Relaxed structures from a DFT study of interstitial N in ZnO (P63mc)

They can include metastable forms and reference structures, such as a clean host or a free molecule. Learned potentials proposed many of the starting structures, and made any amorphous part.

A periodic cell (NO150Zn150, net moment 1 μB), relaxed in DD-r2SCAN (23.1% exact exchange):
301
Lattice="16.1289 0 0 -8.0644 13.968 0 0 0 15.5288" pbc="T T T"
O 1.612 1.482 -0.001
Zn -1.66 4.72 0.002
Zn 4.885 4.72 0.002
Zn -3.232 7.443 0
Zn 6.457 7.443 0
Zn -4.817 10.16 0.003
Zn 8.042 10.16 0.003
Zn -6.452 12.757 0.025
Zn -0.253 2.063 0.146
Zn 3.477 2.063 0.146
O 6.469 1.863 1.966
O 9.677 1.863 1.965
O 12.885 1.863 1.966
O -1.628 4.678 1.972
O 1.612 4.661 1.969
O 4.852 4.678 1.972
O 8.066 4.654 1.968
O 11.287 4.654 1.968
O 9.677 7.441 1.966
O -3.234 7.452 1.97
O -0.004 7.455 1.964
O 3.228 7.455 1.964
O 6.458 7.452 1.97
O -4.84 10.234 1.973
O -1.615 10.243 1.961
O 1.612 10.246 1.967
O 4.839 10.243 1.961
O 8.064 10.234 1.973
O -6.452 13.015 1.964
O -3.226 13.039 1.965
O 0.001 13.037 1.965
O 3.223 13.037 1.965
O 6.45 13.039 1.965
O -0.089 1.916 2.084
O 3.313 1.916 2.084
Zn 1.612 0.967 2.457
Zn 4.886 0.913 2.634
Zn 8.074 0.927 2.59
Zn 11.279 0.927 2.59
Zn 14.468 0.913 2.634
Zn 6.453 3.724 2.588
Zn 9.677 3.722 2.588
Zn 12.9 3.724 2.588
Zn -0.011 3.785 2.64
Zn 3.235 3.785 2.64
Zn -1.618 6.538 2.594
Zn 1.612 6.532 2.577
Zn 4.842 6.538 2.594
Zn 8.065 6.514 2.588
Zn 11.289 6.514 2.588
Zn -3.222 9.313 2.589
Zn -0.001 9.317 2.581
Zn 3.225 9.317 2.581
Zn 6.446 9.313 2.589
Zn 9.677 9.302 2.586
Zn -4.832 12.101 2.59
Zn -1.611 12.103 2.577
Zn 1.612 12.106 2.585
Zn 4.836 12.103 2.577
Zn 8.056 12.101 2.59
O 1.612 0.939 4.487
O 1.612 6.531 4.549
O -1.609 12.103 4.548
O 4.833 12.103 4.548
O 4.856 0.926 4.593
O 8.067 0.931 4.559
O 11.286 0.931 4.559
O 14.498 0.926 4.593
O 6.454 3.726 4.557
O 9.677 3.723 4.558
O 12.899 3.726 4.557
O -0.003 3.751 4.597
O 3.228 3.751 4.597
O -1.616 6.526 4.561
O 4.84 6.526 4.561
O 8.063 6.517 4.558
O 11.29 6.517 4.558
O -3.224 9.313 4.556
O 0 9.316 4.552
O 3.224 9.316 4.552
O 6.448 9.313 4.556
O 9.677 9.306 4.553
O -4.836 12.104 4.556
O 1.612 12.108 4.555
O 8.061 12.104 4.556
Zn 0.01 1.86 5.137
Zn 3.214 1.86 5.137
Zn -6.452 13.061 5.136
Zn 6.463 1.869 5.188
Zn 9.677 1.862 5.181
Zn 12.89 1.869 5.188
Zn -1.629 4.667 5.188
Zn 1.612 4.68 5.195
Zn 4.854 4.667 5.188
Zn 8.067 4.656 5.176
Zn 11.287 4.656 5.176
Zn 9.677 7.446 5.174
Zn -3.231 7.453 5.177
Zn 0 7.456 5.174
Zn 3.225 7.456 5.174
Zn 6.455 7.453 5.177
Zn -4.842 10.241 5.165
Zn -1.611 10.245 5.173
Zn 1.612 10.246 5.171
Zn 4.836 10.245 5.173
Zn 8.066 10.241 5.165
Zn -3.22 13.026 5.176
Zn -0.001 13.036 5.174
Zn 3.225 13.036 5.174
Zn 6.445 13.026 5.176
O 0 1.864 7.121
O 3.224 1.864 7.121
O 8.066 4.655 7.145
O 11.287 4.655 7.145
O 9.677 7.445 7.142
O -3.228 7.45 7.145
O -0.001 7.454 7.143
O 3.225 7.454 7.143
O 6.453 7.45 7.145
O -4.84 10.235 7.133
O -1.613 10.245 7.142
O 1.612 10.245 7.141
O 4.837 10.245 7.142
O 8.064 10.235 7.133
O -6.452 13.04 7.116
O -3.219 13.033 7.14
O -0.001 13.037 7.145
O 3.225 13.037 7.145
O 6.444 13.033 7.14
O 6.459 1.867 7.153
O 9.677 1.861 7.15
O 12.894 1.867 7.153
O -1.624 4.663 7.153
O 1.612 4.67 7.157
O 4.849 4.663 7.153
Zn 1.612 0.934 7.734
Zn 4.837 0.931 7.737
Zn 14.516 0.931 7.737
Zn -0.004 3.727 7.739
Zn 3.228 3.727 7.739
Zn -4.839 12.102 7.728
Zn 8.063 12.102 7.728
Zn 8.065 0.929 7.769
Zn 11.288 0.929 7.769
Zn 6.456 3.727 7.771
Zn 9.677 3.724 7.765
Zn 12.897 3.727 7.771
Zn -1.613 6.525 7.763
Zn 1.612 6.53 7.77
Zn 4.837 6.525 7.763
Zn 8.064 6.517 7.762
Zn 11.289 6.517 7.762
Zn -3.226 9.314 7.757
Zn -0.001 9.316 7.761
Zn 3.225 9.316 7.761
Zn 6.45 9.314 7.757
Zn 9.677 9.308 7.754
Zn -1.612 12.105 7.766
Zn 1.612 12.106 7.76
Zn 4.836 12.105 7.766
O 1.612 0.929 9.711
O 4.845 0.926 9.71
O 8.064 0.93 9.738
O 11.29 0.93 9.738
O 14.509 0.926 9.71
O -0.001 3.739 9.71
O 3.226 3.738 9.71
O 6.452 3.722 9.739
O 9.677 3.724 9.735
O 12.901 3.722 9.739
O -1.612 6.524 9.732
O 1.612 6.527 9.737
O 4.836 6.524 9.732
O 8.064 6.514 9.731
O 11.289 6.514 9.731
O -3.222 9.309 9.726
O -0.001 9.316 9.73
O 3.225 9.316 9.73
O 6.447 9.309 9.726
O 9.677 9.306 9.722
O -4.823 12.091 9.694
O -1.613 12.106 9.735
O 1.612 12.107 9.73
O 4.838 12.106 9.735
O 8.047 12.091 9.694
Zn -0.012 1.873 10.294
Zn 3.237 1.873 10.294
Zn 9.677 1.862 10.349
Zn -1.613 4.66 10.342
Zn 1.612 4.659 10.339
Zn 4.838 4.66 10.342
Zn -3.229 7.449 10.343
Zn 6.453 7.449 10.343
Zn 9.677 7.447 10.347
Zn -4.839 10.238 10.337
Zn -1.615 10.244 10.348
Zn 1.612 10.245 10.348
Zn 4.839 10.244 10.348
Zn 8.063 10.238 10.337
Zn -6.452 13.006 10.268
Zn -3.232 13.037 10.341
Zn 6.457 13.037 10.341
Zn 6.447 1.858 10.35
Zn 12.907 1.858 10.35
Zn 8.064 4.654 10.352
Zn 11.289 4.654 10.352
Zn -0.001 7.455 10.35
Zn 3.225 7.455 10.35
Zn -0.001 13.034 10.35
Zn 3.225 13.034 10.35
O -6.452 12.962 12.216
O -0.017 1.889 12.262
O 3.241 1.889 12.262
O 6.443 1.857 12.324
O 9.677 1.859 12.319
O 12.91 1.857 12.324
O 8.063 4.649 12.323
O 11.29 4.649 12.323
O -1.62 4.663 12.311
O 1.612 4.661 12.314
O 4.845 4.663 12.311
O -3.23 7.445 12.311
O 6.454 7.445 12.311
O 9.677 7.437 12.317
O 0.001 7.456 12.32
O 3.223 7.456 12.32
O -4.838 10.221 12.304
O -1.615 10.248 12.318
O 1.612 10.246 12.317
O 4.839 10.248 12.318
O 8.062 10.221 12.304
O -3.238 13.043 12.316
O -0.004 13.033 12.32
O 3.228 13.033 12.32
O 6.462 13.043 12.316
Zn 1.612 0.91 12.732
Zn 4.815 0.937 12.933
Zn 8.061 0.928 12.927
Zn 11.292 0.928 12.927
Zn 14.538 0.937 12.933
Zn -0.004 3.732 12.923
Zn 3.228 3.732 12.923
Zn 6.447 3.722 12.933
Zn 9.677 3.72 12.935
Zn 12.907 3.722 12.933
Zn -1.613 6.524 12.925
Zn 1.612 6.522 12.937
Zn 4.838 6.524 12.925
Zn 8.062 6.513 12.933
Zn 11.292 6.513 12.933
Zn -3.224 9.306 12.927
Zn -0.001 9.318 12.935
Zn 3.225 9.318 12.935
Zn 6.449 9.306 12.927
Zn 9.677 9.303 12.928
Zn -4.849 12.089 12.921
Zn -1.624 12.111 12.934
Zn 1.612 12.107 12.935
Zn 4.849 12.111 12.934
Zn 8.074 12.089 12.921
N 1.612 0.476 14.619
O 4.846 0.942 14.915
O 8.074 0.923 14.899
O 11.279 0.923 14.899
O 14.507 0.942 14.915
O 6.454 3.721 14.91
O 9.677 3.716 14.907
O 12.899 3.721 14.91
O -0.05 3.818 14.893
O 3.274 3.818 14.893
O 1.612 6.529 14.909
O 8.061 6.504 14.906
O 11.293 6.505 14.906
O -1.617 6.552 14.895
O 4.842 6.552 14.895
O -3.2 9.285 14.896
O 0.002 9.322 14.905
O 3.222 9.322 14.905
O 6.425 9.285 14.896
O 9.677 9.277 14.905
O -4.777 11.991 14.889
O 8.001 11.991 14.889
O -1.617 12.114 14.906
O 1.612 12.107 14.906
O 4.841 12.114 14.906
Zn 6.487 1.858 15.525
Zn 9.677 1.856 15.524
Zn 12.866 1.858 15.525
Zn 8.07 4.647 15.527
Zn 11.283 4.647 15.527
Zn 1.612 4.658 15.519
Zn 9.677 7.42 15.525
Zn 0.002 7.461 15.519
Zn 3.223 7.461 15.519
Zn -1.613 10.249 15.516
Zn 1.612 10.248 15.524
Zn 4.838 10.249 15.516
Zn -3.245 13.03 15.519
Zn -0.001 13.031 15.522
Zn 3.225 13.031 15.522
Zn 6.47 13.03 15.519

A periodic cell (NO150Zn150, charge +1, net moment 2 μB), relaxed in r2SCAN:
301
Lattice="16.1778 0 0 -8.0889 14.0103 0 0 0 15.6339" pbc="T T T"
Zn 0.035 1.785 0.002
Zn 12.906 1.785 0.002
Zn 1.615 4.67 0.008
Zn 11.325 4.67 0.008
Zn 3.277 7.474 0.003
Zn 9.663 7.474 0.003
Zn -4.904 10.344 0.011
Zn -1.618 10.311 0.01
Zn 1.667 10.344 0.011
Zn 4.861 10.272 -0.001
Zn 8.08 10.272 -0.001
Zn -6.476 13.072 0.001
Zn 3.239 13.072 0.001
Zn -1.618 4.24 0.106
Zn -3.503 7.687 0.153
Zn 0.266 7.687 0.153
O -0.004 1.876 1.976
O 3.231 1.873 1.97
O 6.47 1.874 1.974
O 9.71 1.873 1.97
O 12.945 1.876 1.976
O -1.618 4.67 1.982
O 1.611 4.679 1.983
O 4.852 4.675 1.973
O 8.089 4.675 1.973
O 11.33 4.679 1.983
O 3.236 7.474 1.978
O 6.47 7.475 1.974
O 9.705 7.474 1.978
O -4.858 10.285 1.985
O -1.618 10.279 1.987
O 1.622 10.285 1.985
O 4.853 10.275 1.975
O 8.088 10.275 1.975
O -6.478 13.081 1.976
O -3.239 13.083 1.973
O 0.003 13.083 1.973
O 3.241 13.081 1.976
O 6.47 13.076 1.972
O -3.274 7.504 2.066
O 0.037 7.504 2.066
Zn 1.621 0.936 2.607
Zn 4.852 0.942 2.602
Zn 8.089 0.942 2.602
Zn 11.32 0.936 2.607
Zn 14.559 0.928 2.604
Zn 0.017 3.731 2.641
Zn 3.24 3.736 2.601
Zn 6.47 3.74 2.603
Zn 9.701 3.736 2.601
Zn 12.923 3.731 2.641
Zn 4.86 6.539 2.609
Zn 8.081 6.539 2.609
Zn -1.619 6.558 2.596
Zn 3.24 9.344 2.612
Zn 6.47 9.342 2.607
Zn 9.701 9.344 2.612
Zn 4.855 12.141 2.607
Zn 8.086 12.141 2.607
Zn -4.857 12.16 2.613
Zn -1.618 12.163 2.605
Zn 1.62 12.16 2.613
Zn 1.653 6.527 2.66
Zn 11.288 6.527 2.66
Zn -3.24 9.396 2.668
Zn 0.003 9.396 2.668
O 1.618 0.937 4.579
O 4.852 0.938 4.577
O 8.088 0.938 4.577
O 11.322 0.937 4.579
O 14.559 0.932 4.577
O -0.003 3.739 4.603
O 3.237 3.737 4.576
O 6.47 3.74 4.579
O 9.704 3.737 4.576
O 12.944 3.739 4.603
O -1.618 6.541 4.577
O 1.621 6.54 4.621
O 4.853 6.54 4.583
O 8.088 6.54 4.583
O 11.32 6.54 4.621
O 3.236 9.342 4.585
O 6.47 9.34 4.582
O 9.705 9.342 4.585
O -3.236 9.352 4.628
O -0.001 9.352 4.628
O -4.854 12.147 4.586
O 1.617 12.147 4.586
O 4.852 12.143 4.581
O 8.089 12.143 4.581
O -1.618 12.15 4.58
Zn -0.002 1.858 5.209
Zn 3.237 1.87 5.209
Zn 6.47 1.872 5.206
Zn 9.704 1.87 5.209
Zn 12.943 1.858 5.209
Zn -1.618 4.681 5.23
Zn 1.628 4.664 5.221
Zn 4.854 4.671 5.211
Zn 8.087 4.671 5.211
Zn 11.313 4.664 5.221
Zn -3.232 7.474 5.229
Zn -0.005 7.474 5.229
Zn 3.247 7.481 5.226
Zn 6.47 7.474 5.215
Zn 9.693 7.481 5.226
Zn -4.869 10.286 5.227
Zn -1.618 10.298 5.237
Zn 1.632 10.286 5.227
Zn 4.856 10.276 5.213
Zn 8.085 10.276 5.213
Zn -6.474 13.079 5.211
Zn -3.236 13.084 5.212
Zn 0 13.084 5.212
Zn 3.238 13.079 5.211
Zn 6.47 13.073 5.21
O -0.001 1.855 7.181
O 3.235 1.869 7.185
O 6.47 1.87 7.182
O 9.706 1.869 7.185
O 12.942 1.855 7.181
O -1.618 4.673 7.211
O 1.627 4.667 7.191
O 4.853 4.671 7.187
O 8.087 4.672 7.187
O 11.314 4.667 7.191
O -3.231 7.47 7.212
O -0.005 7.47 7.212
O 3.242 7.476 7.198
O 6.47 7.472 7.19
O 9.699 7.476 7.198
O -4.862 10.278 7.199
O -1.618 10.285 7.207
O 1.625 10.278 7.199
O 4.854 10.273 7.189
O 8.087 10.273 7.189
O -6.473 13.074 7.186
O -3.236 13.079 7.187
O -0.001 13.079 7.187
O 3.236 13.074 7.186
O 6.47 13.071 7.185
Zn 1.622 0.93 7.812
Zn 4.854 0.938 7.812
Zn 8.087 0.937 7.812
Zn 11.319 0.93 7.812
Zn 14.559 0.925 7.813
Zn 0.015 3.721 7.789
Zn 3.244 3.732 7.821
Zn 6.47 3.736 7.812
Zn 9.697 3.732 7.821
Zn 12.926 3.721 7.789
Zn -1.618 6.539 7.845
Zn 1.629 6.535 7.806
Zn 4.857 6.536 7.821
Zn 8.084 6.536 7.821
Zn 11.312 6.535 7.806
Zn 3.241 9.343 7.826
Zn 6.47 9.34 7.817
Zn 9.7 9.343 7.826
Zn -3.24 9.352 7.808
Zn 0.003 9.352 7.808
Zn -4.853 12.149 7.817
Zn 1.617 12.149 7.817
Zn 4.853 12.14 7.814
Zn 8.088 12.14 7.814
Zn -1.618 12.156 7.825
O 1.627 0.925 9.788
O 4.855 0.936 9.789
O 8.086 0.936 9.789
O 11.314 0.925 9.788
O 14.559 0.926 9.79
O 0.032 3.707 9.765
O 3.24 3.734 9.797
O 6.47 3.736 9.79
O 9.701 3.734 9.797
O 12.909 3.707 9.765
O 1.634 6.528 9.787
O 4.855 6.536 9.798
O 8.086 6.536 9.798
O 11.307 6.528 9.787
O 3.235 9.337 9.803
O 6.47 9.339 9.795
O 9.706 9.337 9.803
O -3.237 9.358 9.789
O 0 9.358 9.789
O -4.851 12.144 9.793
O -1.618 12.149 9.8
O 1.614 12.144 9.793
O 4.853 12.137 9.791
O 8.088 12.137 9.791
O -1.618 6.528 9.853
Zn -1.618 4.586 10.304
Zn 0.007 1.844 10.413
Zn 12.934 1.844 10.413
Zn 3.238 1.865 10.417
Zn 6.47 1.869 10.416
Zn 9.702 1.865 10.417
Zn 1.624 4.663 10.419
Zn 4.857 4.667 10.421
Zn 8.084 4.667 10.421
Zn 11.317 4.663 10.419
Zn -3.282 7.498 10.364
Zn 0.045 7.498 10.364
Zn 3.245 7.471 10.427
Zn 6.47 7.473 10.419
Zn 9.696 7.471 10.427
Zn -4.861 10.283 10.422
Zn -1.618 10.286 10.422
Zn 1.624 10.283 10.422
Zn 4.855 10.272 10.422
Zn 8.086 10.272 10.422
Zn -6.473 13.07 10.414
Zn -3.237 13.083 10.419
Zn 0 13.083 10.419
Zn 3.236 13.07 10.414
Zn 6.47 13.068 10.418
O -1.618 4.561 12.288
O 0.004 1.838 12.391
O 12.937 1.838 12.391
O 3.235 1.872 12.396
O 6.47 1.871 12.393
O 9.705 1.872 12.396
O 1.607 4.674 12.404
O 4.85 4.668 12.399
O 8.091 4.669 12.399
O 11.334 4.674 12.404
O -3.25 7.483 12.371
O 0.013 7.483 12.371
O 3.229 7.468 12.409
O 6.47 7.47 12.398
O 9.712 7.468 12.409
O -4.855 10.272 12.4
O -1.618 10.274 12.405
O 1.618 10.272 12.4
O 4.852 10.267 12.401
O 8.089 10.267 12.401
O -6.472 13.065 12.391
O -3.235 13.08 12.397
O -0.002 13.08 12.397
O 3.235 13.065 12.391
O 6.47 13.062 12.397
Zn -1.618 6.473 12.529
Zn 1.63 0.918 13.012
Zn 4.855 0.939 13.021
Zn 8.086 0.939 13.021
Zn 11.311 0.918 13.012
Zn 14.559 0.917 13.018
Zn 0.007 3.703 13.001
Zn 3.234 3.736 13.023
Zn 6.47 3.736 13.022
Zn 9.707 3.736 13.023
Zn 12.934 3.703 13.001
Zn 1.615 6.537 13.029
Zn 4.856 6.535 13.018
Zn 8.085 6.535 13.018
Zn 11.326 6.537 13.029
Zn -3.236 9.348 13.022
Zn -0.001 9.348 13.022
Zn 3.235 9.34 13.026
Zn 6.47 9.337 13.023
Zn 9.706 9.34 13.026
Zn -4.85 12.145 13.015
Zn 1.614 12.145 13.015
Zn 4.85 12.135 13.021
Zn 8.09 12.135 13.021
Zn -1.618 12.151 13.024
O -1.618 5.996 14.593
O 1.647 0.915 14.99
O 4.856 0.949 14.998
O 8.085 0.949 14.998
O 11.294 0.915 14.99
O 14.559 0.922 15.004
O 0.046 3.66 14.989
O 3.228 3.749 15.003
O 6.47 3.741 15
O 9.713 3.749 15.003
O 12.894 3.66 14.989
O 4.861 6.533 14.998
O 8.08 6.533 14.998
O 1.618 6.552 15.019
O 11.323 6.552 15.019
O 3.235 9.34 15.01
O 6.47 9.336 15.003
O 9.706 9.34 15.01
O -3.271 9.43 15.006
O 0.034 9.43 15.006
O 4.85 12.137 15.002
O 8.091 12.137 15.002
O -4.854 12.176 14.993
O -1.618 12.164 15.003
O 1.617 12.176 14.993
N -1.618 7.017 15.326
Zn 3.242 1.877 15.626
Zn 6.47 1.877 15.631
Zn 9.698 1.877 15.626
Zn 4.855 4.667 15.63
Zn 8.085 4.667 15.63
Zn 6.47 7.471 15.632
Zn -3.235 13.098 15.629
Zn -0.002 13.098 15.629
Zn 6.47 13.057 15.629

A periodic cell (NO150Zn150, net moment 1 μB), relaxed in r2SCAN:
301
Lattice="16.1778 0 0 -8.0889 14.0103 0 0 0 15.6339" pbc="T T T"
O 1.617 1.502 0.007
Zn 6.507 1.863 -0.001
Zn 12.905 1.863 -0.001
Zn -1.668 4.736 0.006
Zn 4.902 4.736 0.005
Zn 8.095 4.66 0.001
Zn 11.317 4.66 0.001
Zn 9.706 7.441 -0.001
Zn -3.243 7.465 0.004
Zn 6.477 7.465 0.004
Zn -4.833 10.188 0.007
Zn 8.068 10.189 0.007
Zn -6.472 12.802 0.024
Zn -0.263 2.077 0.152
Zn 3.497 2.077 0.152
O 6.489 1.868 1.976
O 9.706 1.868 1.975
O 12.923 1.869 1.976
O -1.633 4.692 1.982
O 1.617 4.674 1.977
O 4.868 4.692 1.982
O 8.091 4.667 1.978
O 11.321 4.667 1.978
O -3.244 7.474 1.98
O -0.004 7.478 1.974
O 3.238 7.478 1.974
O 6.478 7.474 1.98
O 9.706 7.463 1.977
O -4.854 10.264 1.983
O -1.62 10.274 1.97
O 1.617 10.277 1.977
O 4.854 10.274 1.97
O 8.088 10.264 1.983
O -6.472 13.053 1.974
O -3.236 13.078 1.974
O 0.001 13.076 1.975
O 3.233 13.076 1.975
O 6.47 13.078 1.974
O -0.091 1.921 2.095
O 3.325 1.921 2.095
Zn 1.617 0.969 2.472
Zn 8.099 0.929 2.611
Zn 11.313 0.929 2.611
Zn 6.473 3.735 2.609
Zn 9.706 3.733 2.609
Zn 12.939 3.735 2.609
Zn 8.089 6.533 2.609
Zn 11.323 6.533 2.609
Zn -1.623 6.558 2.614
Zn 1.617 6.551 2.597
Zn 4.857 6.558 2.614
Zn -3.231 9.341 2.61
Zn -0.001 9.346 2.602
Zn 3.235 9.346 2.602
Zn 6.465 9.341 2.61
Zn 9.706 9.33 2.607
Zn -4.847 12.137 2.609
Zn -1.617 12.139 2.597
Zn 1.617 12.142 2.606
Zn 4.851 12.139 2.597
Zn 8.081 12.137 2.609
Zn 4.903 0.913 2.655
Zn 14.509 0.913 2.655
Zn -0.011 3.798 2.66
Zn 3.245 3.798 2.66
O 1.617 0.942 4.508
O 4.87 0.928 4.621
O 8.092 0.933 4.587
O 11.32 0.934 4.587
O 14.542 0.928 4.621
O 6.473 3.737 4.585
O 9.706 3.734 4.586
O 12.939 3.737 4.585
O -0.003 3.761 4.624
O 3.237 3.761 4.624
O -1.62 6.546 4.589
O 4.854 6.546 4.589
O 8.088 6.536 4.585
O 11.324 6.536 4.585
O 1.617 6.55 4.576
O -3.234 9.341 4.584
O 0 9.344 4.579
O 3.234 9.344 4.579
O 6.468 9.341 4.584
O 9.706 9.334 4.581
O -4.851 12.141 4.582
O -1.614 12.14 4.575
O 1.617 12.144 4.583
O 4.848 12.14 4.575
O 8.085 12.141 4.582
Zn 0.011 1.865 5.174
Zn 3.223 1.865 5.174
Zn 6.483 1.875 5.226
Zn 9.706 1.867 5.22
Zn 12.929 1.875 5.226
Zn -1.634 4.681 5.226
Zn 1.617 4.694 5.233
Zn 4.868 4.681 5.226
Zn 8.091 4.67 5.215
Zn 11.321 4.67 5.215
Zn -3.24 7.476 5.215
Zn 0 7.479 5.212
Zn 3.234 7.479 5.212
Zn 6.474 7.476 5.215
Zn 9.706 7.469 5.213
Zn -4.857 10.272 5.203
Zn -1.616 10.276 5.211
Zn 1.617 10.276 5.209
Zn 4.85 10.276 5.211
Zn 8.091 10.272 5.203
Zn -6.472 13.102 5.171
Zn -3.231 13.064 5.214
Zn -0.001 13.075 5.213
Zn 3.235 13.075 5.213
Zn 6.465 13.064 5.214
O 0 1.87 7.165
O 3.234 1.87 7.165
O 6.478 1.872 7.199
O 9.706 1.866 7.196
O 12.934 1.872 7.199
O -1.629 4.676 7.199
O 1.617 4.684 7.202
O 4.863 4.676 7.199
O 8.09 4.669 7.191
O 11.321 4.669 7.191
O -3.238 7.473 7.19
O -0.001 7.477 7.188
O 3.235 7.477 7.188
O 6.472 7.473 7.19
O 9.706 7.467 7.188
O -4.855 10.266 7.178
O -1.618 10.276 7.187
O 1.617 10.276 7.186
O 4.852 10.276 7.187
O 8.089 10.266 7.178
O -6.472 13.079 7.158
O -3.23 13.072 7.186
O -0.001 13.076 7.19
O 3.235 13.076 7.19
O 6.464 13.072 7.186
Zn 1.617 0.936 7.788
Zn 4.851 0.934 7.793
Zn 8.089 0.931 7.825
Zn 11.322 0.931 7.825
Zn 14.561 0.934 7.793
Zn -0.003 3.737 7.795
Zn 3.237 3.737 7.795
Zn 6.475 3.738 7.827
Zn 9.706 3.735 7.821
Zn 12.937 3.738 7.827
Zn -1.618 6.545 7.819
Zn 1.617 6.549 7.826
Zn 4.852 6.545 7.819
Zn 8.088 6.537 7.817
Zn 11.323 6.537 7.817
Zn -3.236 9.342 7.813
Zn -0.001 9.344 7.817
Zn 3.235 9.344 7.817
Zn 6.47 9.342 7.813
Zn 9.706 9.336 7.809
Zn -4.854 12.139 7.784
Zn -1.617 12.142 7.822
Zn 1.617 12.143 7.816
Zn 4.851 12.142 7.822
Zn 8.088 12.139 7.784
O 1.617 0.931 9.77
O 4.859 0.929 9.773
O 8.088 0.933 9.801
O 11.324 0.933 9.801
O 14.553 0.929 9.773
O -0.001 3.749 9.774
O 3.235 3.749 9.774
O 6.471 3.733 9.802
O 9.706 3.735 9.797
O 12.941 3.733 9.802
O -1.617 6.543 9.795
O 1.617 6.547 9.8
O 4.851 6.543 9.795
O 8.089 6.534 9.794
O 11.323 6.534 9.794
O -3.232 9.337 9.788
O -0.001 9.345 9.793
O 3.235 9.345 9.793
O 6.466 9.338 9.788
O 9.706 9.334 9.785
O -4.838 12.128 9.758
O -1.619 12.143 9.797
O 1.617 12.144 9.793
O 4.853 12.143 9.797
O 8.072 12.128 9.758
Zn -6.472 13.048 10.345
Zn -0.01 1.877 10.368
Zn 3.244 1.877 10.368
Zn 6.465 1.863 10.424
Zn 9.706 1.867 10.422
Zn 12.947 1.863 10.424
Zn -1.618 4.673 10.415
Zn 1.617 4.674 10.412
Zn 4.852 4.673 10.415
Zn 8.088 4.668 10.425
Zn 11.323 4.668 10.425
Zn -3.239 7.472 10.416
Zn -0.001 7.478 10.423
Zn 3.235 7.478 10.423
Zn 6.473 7.472 10.416
Zn 9.706 7.47 10.42
Zn -4.854 10.27 10.41
Zn -1.62 10.275 10.421
Zn 1.617 10.277 10.421
Zn 4.854 10.275 10.421
Zn 8.088 10.27 10.41
Zn -3.243 13.076 10.415
Zn -0.001 13.074 10.423
Zn 3.235 13.074 10.423
Zn 6.477 13.076 10.415
O -0.014 1.894 12.342
O 3.248 1.894 12.342
O -6.472 13.006 12.3
O 6.461 1.862 12.405
O 9.706 1.864 12.4
O 12.951 1.862 12.405
O -1.625 4.677 12.391
O 1.617 4.676 12.394
O 4.859 4.677 12.391
O 8.088 4.662 12.403
O 11.324 4.662 12.403
O -3.24 7.467 12.391
O 0.001 7.479 12.4
O 3.233 7.479 12.4
O 6.474 7.467 12.391
O 9.706 7.459 12.397
O -4.853 10.253 12.384
O -1.62 10.279 12.398
O 1.617 10.278 12.397
O 4.854 10.279 12.398
O 8.087 10.253 12.384
O -3.248 13.082 12.397
O -0.004 13.072 12.4
O 3.238 13.072 12.4
O 6.482 13.082 12.397
Zn 1.617 0.917 12.847
Zn 4.828 0.939 13.022
Zn 8.085 0.931 13.017
Zn 11.327 0.931 13.017
Zn 14.584 0.939 13.023
Zn -0.004 3.744 13.012
Zn 3.238 3.744 13.012
Zn 6.466 3.733 13.023
Zn 9.706 3.731 13.025
Zn 12.946 3.733 13.023
Zn -1.618 6.544 13.015
Zn 1.617 6.543 13.027
Zn 4.852 6.544 13.015
Zn 8.086 6.532 13.023
Zn 11.326 6.532 13.023
Zn -3.235 9.335 13.017
Zn -0.001 9.347 13.025
Zn 3.236 9.347 13.025
Zn 6.469 9.335 13.017
Zn 9.706 9.331 13.018
Zn -4.865 12.126 13.011
Zn -1.63 12.148 13.025
Zn 1.617 12.144 13.026
Zn 4.864 12.148 13.025
Zn 8.099 12.126 13.011
N 1.617 0.479 14.727
O 4.86 0.944 15.012
O 8.098 0.925 14.996
O 11.314 0.925 14.996
O 14.552 0.944 15.012
O 6.474 3.732 15.007
O 9.706 3.727 15.004
O 12.938 3.732 15.007
O -0.05 3.832 14.989
O 3.284 3.832 14.989
O 1.617 6.55 15.006
O 8.085 6.523 15.003
O 11.327 6.523 15.003
O -1.622 6.573 14.992
O 4.856 6.573 14.992
O -3.21 9.313 14.993
O 6.444 9.313 14.993
O 9.706 9.303 15.001
O 0.002 9.352 15.003
O 3.232 9.352 15.003
O -4.791 12.025 14.986
O 8.025 12.025 14.986
O 1.617 12.145 15.003
O -1.623 12.152 15.004
O 4.857 12.152 15.004
Zn 9.706 1.861 15.632
Zn 1.617 4.674 15.626
Zn 0.002 7.485 15.627
Zn 3.232 7.485 15.627
Zn -1.619 10.282 15.624
Zn 1.617 10.28 15.632
Zn 4.853 10.282 15.624
Zn -3.258 13.07 15.627
Zn -0.002 13.07 15.63
Zn 3.236 13.07 15.63
Zn 6.492 13.07 15.627
